Relaxed crystal structures

Cu6ZnGe (P-6m2), relaxed in r2SCAN:
{"group": "P-6m2", "cell": {"a": 5.157, "c": 4.2}, "sites": [["Cu", "3j", 0.5018, 0.4982, 0], ["Cu", "3k", 0.8326, 0.1674, 0.5], ["Zn", "1a", 0, 0, 0], ["Ge", "1d", "1/3", "2/3", 0.5]]}

Co6AlGe (Fm-3m), relaxed in r2SCAN:
{"group": "Fm-3m", "cell": {"a": 7.183}, "sites": [["Co", "24d", 0, 0.25, 0.25], ["Al", "4a", 0, 0, 0], ["Ge", "4b", 0.5, 0.5, 0.5]]}

Co6AlGe (P4/mmm), relaxed in PBEsol:
{"group": "P4/mmm", "cell": {"a": 3.954, "c": 5.63}, "sites": [["Co", "1a", 0, 0, 0], ["Co", "1d", 0.5, 0.5, 0.5], ["Co", "4i", 0, 0.5, 0.2465], ["Al", "1b", 0, 0, 0.5], ["Ge", "1c", 0.5, 0.5, 0]]}

V6CrGe (Pm-3), relaxed in r2SCAN:
{"group": "Pm-3", "cell": {"a": 4.723}, "sites": [["V", "6f", 0.2435, 0, 0.5], ["Cr", "1a", 0, 0, 0], ["Ge", "1b", 0.5, 0.5, 0.5]]}

V6PdGe (Pm-3), relaxed in r2SCAN:
{"group": "Pm-3", "cell": {"a": 4.789}, "sites": [["V", "6f", 0.2507, 0, 0.5], ["Pd", "1a", 0, 0, 0], ["Ge", "1b", 0.5, 0.5, 0.5]]}

Pt6AlGe (I-42m), relaxed in r2SCAN:
{"group": "I-42m", "cell": {"a": 5.499, "c": 7.947}, "sites": [["Pt", "4c", 0, 0.5, 0], ["Pt", "8i", 0.1976, 0.1976, 0.2546], ["Al", "2a", 0, 0, 0], ["Ge", "2b", 0, 0, 0.5]]}

Cu6ZnGe (Pmm2), relaxed in r2SCAN:
{"group": "Pmm2", "cell": {"a": 4.185, "b": 5.129, "c": 4.511}, "sites": [["Cu", "1a", 0, 0, 0], ["Cu", "1d", 0.5, 0.5, 0.3315], ["Cu", "2g", 0, 0.2499, 0.5012], ["Cu", "2h", 0.5, 0.2509, 0.827], ["Zn", "1b", 0, 0.5, -0.0061], ["Ge", "1c", 0.5, 0, 0.3246]]}
